Relaxed surfaces of Y2InGe2 (P4/mbm)

Miller indices refer to the conventional cell with roughly a = 7.3 Å, c = 4.2 Å. A slab's termination, or an adsorbate's site, needn't be the most stable one. Unless it was free, the lattice is the bulk crystal's, which may come from another functional.

A (100) slab (16 Ge, 8 In and 16 Y atoms), relaxed in r2SCAN:
40
Lattice="4.1957 0 0 0 14.7478 0 0 0 30.0478" pbc="T T F"
In 0 11.179 7.816
Ge 0 6.738 8.689
Ge 0 13.939 8.671
Y 2.098 8.74 8.951
Y 2.098 1.121 9.127
Y 2.098 5.128 9.995
Y 2.098 12.408 10.156
Ge 0 2.83 10.324
Ge 0 10.179 10.567
In 0 7.388 11.327
In 0 14.739 11.375
Ge 0 4.543 12.204
Ge 0 11.942 12.35
Y 2.098 2.362 12.621
Y 2.098 9.742 12.721
Y 2.098 6.042 13.711
Y 2.098 13.436 13.768
Ge 0 0.89 14.123
Ge 0 8.24 14.131
In 0 3.682 14.966
In 0 11.066 15.082
Ge 0 6.507 15.917
Ge 0 13.858 15.924
Y 2.098 1.312 16.28
Y 2.098 8.706 16.337
Y 2.098 5.006 17.327
Y 2.098 12.386 17.427
Ge 0 2.806 17.698
Ge 0 10.205 17.844
In 0 0.009 18.673
In 0 7.36 18.721
Ge 0 4.569 19.481
Ge 0 11.918 19.724
Y 2.098 2.339 19.892
Y 2.098 9.619 20.053
Y 2.098 13.627 20.92
Y 2.098 6.008 21.097
Ge 0 0.809 21.376
Ge 0 8.01 21.359
In 0 3.569 22.232

A (100) slab (8 Ge, 4 In and 8 Y atoms), relaxed in r2SCAN with the first 7 atoms held:
20
Lattice="4.1957 0 0 0 7.3739 0 0 0 29.1592" pbc="T T F"
Ge 0 4.576 12.226
Y 2.098 2.367 12.657
Y 2.098 6.054 13.704
Ge 0 0.889 14.135
In 0 3.687 15.024
Ge 0 6.485 15.913
Y 2.098 1.32 16.344
In 0 3.856 7.743
Ge 0 6.678 8.598
Y 2.098 1.35 8.857
Y 2.098 5.123 10.052
Ge 0 2.807 10.458
In 0 0.019 11.288
Y 2.098 5 17.378
Ge 0 2.826 17.8
In 0 7.363 18.683
Ge 0 4.549 19.662
Y 2.098 2.322 20.01
Y 2.098 6.21 20.898
Ge 0 0.741 21.336

A (210) slab (32 Ge, 16 In and 32 Y atoms), relaxed in r2SCAN:
80
Lattice="4.1957 0 0 0 32.9771 0 0 0 28.4909" pbc="T T F"
In 0 31.492 7.824
Ge 0 11.831 8.183
Ge 0 24.309 8.239
Ge 0 28.555 8.165
Ge 0 7.593 8.339
Y 2.098 9.686 8.627
Y 2.098 26.398 8.607
Y 2.098 17.409 9.181
Y 2.098 0.669 9.27
In 0 19.847 9.28
In 0 3.265 9.361
Y 2.098 22.639 9.395
Y 2.098 5.965 9.529
Y 2.098 13.261 9.759
Y 2.098 29.857 9.928
Ge 0 15.488 9.976
Ge 0 11.097 10.534
Ge 0 27.749 10.562
Ge 0 31.887 10.639
In 0 24.836 10.899
In 0 8.193 10.989
Ge 0 17.727 11.251
Ge 0 1.279 11.388
Ge 0 21.859 11.376
Ge 0 5.256 11.566
Y 2.098 19.696 12.042
Y 2.098 3.165 12.251
In 0 13.194 12.407
Y 2.098 10.432 12.502
Y 2.098 15.849 12.45
Y 2.098 27.011 12.521
In 0 29.713 12.614
Y 2.098 32.417 12.773
Y 2.098 23.218 13.165
Y 2.098 6.68 13.305
Ge 0 21.065 13.76
Ge 0 25.198 13.816
Ge 0 8.665 13.911
Ge 0 4.533 14.012
In 0 18.122 14.125
In 0 1.664 14.366
Ge 0 15.253 14.479
Ge 0 11.121 14.58
Ge 0 27.565 14.674
Ge 0 31.699 14.73
Y 2.098 13.106 15.185
Y 2.098 29.546 15.325
Y 2.098 20.346 15.718
In 0 23.05 15.877
Y 2.098 3.937 16.041
Y 2.098 9.354 15.989
Y 2.098 25.752 15.97
In 0 6.592 16.083
Y 2.098 16.621 16.24
Y 2.098 0.09 16.448
Ge 0 14.53 16.925
Ge 0 18.507 17.103
Ge 0 30.904 17.115
Ge 0 2.06 17.24
In 0 11.593 17.502
In 0 27.928 17.592
Ge 0 20.876 17.852
Ge 0 25.014 17.929
Ge 0 8.69 17.957
Ge 0 4.298 18.515
Y 2.098 22.906 18.563
Y 2.098 6.525 18.732
Y 2.098 13.821 18.961
In 0 16.522 19.13
Y 2.098 30.125 19.095
Y 2.098 19.118 19.221
In 0 32.916 19.211
Y 2.098 2.378 19.31
Y 2.098 10.1 19.864
Y 2.098 26.366 19.884
Ge 0 12.194 20.152
Ge 0 7.956 20.307
Ge 0 24.208 20.326
Ge 0 28.454 20.252
In 0 21.272 20.667

A (110) slab (12 Ge, 6 In and 12 Y atoms), relaxed in r2SCAN:
30
Lattice="4.1957 0 0 0 10.4283 0 0 0 30.9424" pbc="T T F"
In 0 0.015 7.876
Y 2.098 8.094 8.487
Ge 0 2.586 9.066
Ge 0 6.527 9.834
Y 2.098 4.389 10.19
Y 2.098 0.78 10.366
Ge 0 9.018 10.379
Ge 0 2.583 11.587
Y 2.098 7.712 12.102
In 0 5.194 12.768
In 0 10.413 12.906
Y 2.098 2.621 13.653
Ge 0 7.825 14.203
Ge 0 1.372 15.471
Ge 0 3.898 15.471
Y 2.098 5.965 15.471
Y 2.098 9.677 15.471
Ge 0 7.825 16.74
Y 2.098 2.621 17.289
In 0 10.413 18.036
In 0 5.194 18.174
Y 2.098 7.712 18.841
Ge 0 2.583 19.356
Y 2.098 0.78 20.577
Ge 0 9.018 20.564
Y 2.098 4.389 20.752
Ge 0 6.527 21.108
Ge 0 2.586 21.876
Y 2.098 8.094 22.455
In 0 0.015 23.066

A (310) slab (20 Ge, 10 In and 20 Y atoms), relaxed in r2SCAN:
50
Lattice="4.1957 0 0 0 23.3183 0 0 0 25.8351" pbc="T T F"
Y 2.098 13.909 7.923
Ge 0 20.837 7.881
Y 2.098 9.751 8.068
Ge 0 7.753 8.204
Ge 0 1.723 8.289
In 0 16.309 8.314
In 0 4.714 8.364
Ge 0 11.862 8.452
Y 2.098 22.86 8.502
Y 2.098 19.048 8.833
Ge 0 13.951 9.986
Y 2.098 6.682 10.056
Y 2.098 2.849 10.196
In 0 9.324 10.539
Ge 0 0.661 10.583
In 0 21.027 10.595
Ge 0 17.992 10.698
Y 2.098 11.971 10.969
Y 2.098 15.791 11.067
Ge 0 4.738 11.226
Ge 0 6.988 12.323
Y 2.098 23.009 12.438
Y 2.098 19.127 12.611
In 0 2.332 12.918
Ge 0 11.078 12.851
In 0 13.991 12.918
Ge 0 16.904 12.984
Y 2.098 8.855 13.224
Y 2.098 4.973 13.397
Ge 0 20.994 13.512
Ge 0 23.244 14.609
Y 2.098 12.191 14.768
Y 2.098 16.011 14.866
Ge 0 9.99 15.137
In 0 6.955 15.24
Ge 0 4.003 15.252
In 0 18.658 15.297
Y 2.098 1.814 15.639
Ge 0 14.031 15.849
Y 2.098 21.3 15.779
Y 2.098 8.934 17.002
Y 2.098 5.122 17.333
Ge 0 16.12 17.383
Ge 0 2.941 17.546
In 0 11.673 17.522
In 0 23.268 17.471
Ge 0 20.229 17.632
Y 2.098 18.231 17.767
Y 2.098 14.073 17.912
Ge 0 7.145 17.954

A (211) slab (32 Ge, 16 In and 32 Y atoms), relaxed in r2SCAN:
80
Lattice="11.1709 0 0 -4.8675 15.7537 0 0 0 25.6709" pbc="T T F"
In 0.144 0.049 7.739
Ge 8.213 7.315 8.533
Ge 0.168 15.195 8.535
Ge 3.757 3.379 8.597
In 8.728 4.462 8.646
Ge 6.913 11.297 8.556
Y -0.073 6.779 8.691
In 0.693 12.327 8.681
Y 3.014 14.65 8.693
Y -2.376 13.636 8.843
Y 5.654 5.714 8.897
Y 0.669 3.12 9.124
Y 3.792 11.034 9.11
Ge 5.65 13.389 9.141
Ge 9.274 1.516 9.239
Ge 2.51 5.456 9.18
Ge 1.233 9.431 9.244
Y 6.285 2.082 9.444
Y -1.753 9.962 9.419
In 6.122 8.824 9.559
In 3.013 0.949 9.742
Y 3.211 7.772 10.93
Y 6.331 15.631 11.131
Ge 8.18 0.371 11.232
Ge 6.95 4.335 11.188
Ge 0.164 8.251 11.201
Ge -1.083 12.23 11.167
Y 8.731 6.819 11.458
Y 0.694 14.709 11.47
Y 3.863 3.99 11.631
In 0.739 5.387 11.571
Y 7.013 11.878 11.581
In 3.845 13.289 11.559
Ge 5.701 6.431 11.832
Ge 4.492 10.349 11.849
Ge -2.309 14.316 11.823
Ge 1.324 2.483 11.932
Y 1.43 10.931 12.017
Y 9.457 3.05 12.052
In -1.724 9.817 12.811
In 6.311 1.955 12.86
Y 6.301 8.722 13.619
Y 3.158 0.841 13.654
Ge 3.263 9.289 13.738
Ge 0.095 1.423 13.821
Ge -1.113 5.341 13.839
Ge 2.029 13.21 13.848
Y 0.724 7.782 14.04
In 3.848 6.385 14.1
In -4.125 14.236 14.112
Y 3.878 15.648 14.09
Y 7.027 4.953 14.213
Y -0.974 12.817 14.201
Ge 7.579 11.401 14.439
Ge 4.423 3.521 14.469
Ge 8.808 7.437 14.483
Y 4.56 11.895 14.54
Ge 0.803 15.296 14.504
Y 1.376 4 14.741
In 1.575 10.823 15.929
In 9.637 2.948 16.112
Y -1.697 9.69 16.226
Y 6.341 1.81 16.252
Ge 3.355 2.342 16.427
Ge 6.484 10.256 16.432
Ge 2.078 6.316 16.491
Y 3.919 8.652 16.547
Ge 5.241 14.137 16.53
Y 0.795 0.738 16.561
Y -1.067 6.058 16.774
Y 2.096 13.89 16.828
Y 4.661 4.993 16.979
In 7.031 7.31 17.025
Y -3.294 12.876 16.978
In -0.973 15.199 16.99
Ge 8.845 0.475 17.115
Ge 7.545 4.457 17.138
Ge 0.831 8.393 17.074
Ge -0.448 12.331 17.136
In 4.444 11.723 17.932

A (201) slab (16 Ge, 8 In and 16 Y atoms), relaxed in r2SCAN:
40
Lattice="7.3739 0 0 0 11.1709 0 0 0 24.9437" pbc="T T F"
Ge 4.597 3.646 7.692
Ge 6.464 9.231 7.692
Y 5.045 0.624 7.994
In 0.006 3.083 8.015
Y 6.015 6.209 7.994
In 3.681 8.668 8.015
Y 2.392 5.464 8.721
Y 1.295 11.05 8.721
Ge 2.79 2.431 8.903
Ge 0.897 8.017 8.903
Ge 6.551 1.327 10.38
Ge 4.51 6.913 10.38
Y 5.005 3.828 10.733
Y 6.056 9.414 10.733
In 3.693 0.651 11.016
In 7.368 6.236 11.016
Y 1.326 3.128 11.476
Y 2.361 8.713 11.476
Ge 0.873 0.085 11.744
Ge 2.814 5.671 11.744
Ge 6.501 4.502 13.2
Ge 4.56 10.088 13.2
Y 6.048 1.46 13.467
Y 5.013 7.045 13.467
In 3.681 3.937 13.927
In 0.006 9.522 13.927
Y 2.369 0.759 14.21
Y 1.318 6.345 14.21
Ge 0.823 3.26 14.563
Ge 2.864 8.846 14.563
Ge 4.584 2.156 16.04
Ge 6.477 7.742 16.04
Y 6.079 4.709 16.223
Y 4.982 10.294 16.223
In 7.368 1.505 16.929
Y 2.328 3.964 16.95
In 3.693 7.09 16.929
Y 1.358 9.549 16.95
Ge 2.777 0.942 17.252
Ge 0.91 6.527 17.252

A (301) slab (40 Ge, 20 In and 40 Y atoms), relaxed in r2SCAN:
100
Lattice="14.5879 0 0 0 14.7478 0 0 0 25.9042" pbc="T T F"
In 12.541 11.171 7.784
Y 10.098 8.756 7.935
Y 9.978 1.174 8.011
Ge 7.647 2.807 8.026
Ge 7.574 10.181 8.025
Ge 12.074 13.93 8.419
Ge 12.044 6.703 8.463
In 7.124 7.381 8.51
In 7.019 14.701 8.454
Y 9.583 5.084 8.74
Y 4.711 2.313 8.838
Y 9.54 12.396 8.758
Y 4.684 9.734 8.875
Ge 2.151 0.874 9.035
Ge 2.163 8.293 9.051
In 1.628 11.116 9.274
Ge 6.616 4.598 9.393
In 1.73 3.669 9.518
Ge 6.625 11.95 9.486
Y 4.107 6.091 9.743
Y 4.097 13.423 9.726
Y 13.844 1.206 9.777
Y 13.827 8.677 9.783
Ge 11.316 2.828 9.935
Ge 11.236 10.189 10.182
Ge 1.211 6.53 10.528
Ge 1.232 13.835 10.543
Y 13.268 5.025 10.58
In 10.789 7.366 10.819
Y 13.283 12.397 10.778
In 10.801 14.732 10.827
Y 8.334 2.367 10.971
Y 8.309 9.769 11.003
Ge 5.814 0.829 11.093
Ge 5.828 8.202 11.079
Ge 10.361 4.51 11.582
Ge 10.336 11.942 11.689
In 5.322 3.672 11.821
Y 7.8 6.034 11.83
In 5.24 11.061 11.843
Y 7.79 13.431 11.831
Y 2.886 1.299 11.974
Y 2.878 8.712 12.022
Ge 0.367 2.848 12.055
Ge 0.347 10.228 12.197
Ge 4.889 6.529 12.66
Ge 4.888 13.879 12.66
Y 2.34 5.011 12.846
Y 2.337 12.375 12.933
In 14.481 0 12.952
Y 12.037 2.373 12.971
In 14.481 7.374 12.952
Y 12.034 9.737 13.058
Ge 9.486 0.869 13.244
Ge 9.484 8.219 13.244
Ge 14.027 4.52 13.707
Ge 14.007 11.9 13.85
Y 11.496 6.036 13.883
Y 11.487 13.449 13.931
Y 6.583 1.317 14.073
In 9.134 3.687 14.061
Y 6.573 8.714 14.074
In 9.051 11.076 14.083
Ge 4.037 2.806 14.215
Ge 4.013 10.238 14.322
Ge 8.546 6.546 14.825
Ge 8.56 13.919 14.811
Y 6.064 4.979 14.901
Y 6.039 12.38 14.933
In 3.573 0.016 15.077
Y 1.09 2.351 15.126
In 3.585 7.382 15.085
Y 1.106 9.723 15.324
Ge 13.142 0.913 15.361
Ge 13.163 8.218 15.377
Ge 3.137 4.559 15.722
Ge 3.058 11.92 15.969
Y 0.546 6.07 16.121
Y 0.529 13.542 16.128
Y 10.276 1.325 16.178
Y 10.267 8.657 16.161
Ge 7.749 2.797 16.418
In 12.644 11.079 16.386
Ge 7.758 10.15 16.511
In 12.746 3.632 16.63
Ge 12.211 6.455 16.853
Ge 12.222 13.874 16.869
Y 9.689 5.014 17.029
Y 4.834 2.352 17.147
Y 9.663 12.435 17.066
Y 4.791 9.664 17.164
In 7.355 0.047 17.45
In 7.249 7.367 17.394
Ge 2.33 8.045 17.441
Ge 2.3 0.817 17.485
Ge 6.799 4.566 17.879
Ge 6.727 11.941 17.878
Y 4.396 13.574 17.893
Y 4.275 5.991 17.969
In 1.832 3.577 18.12
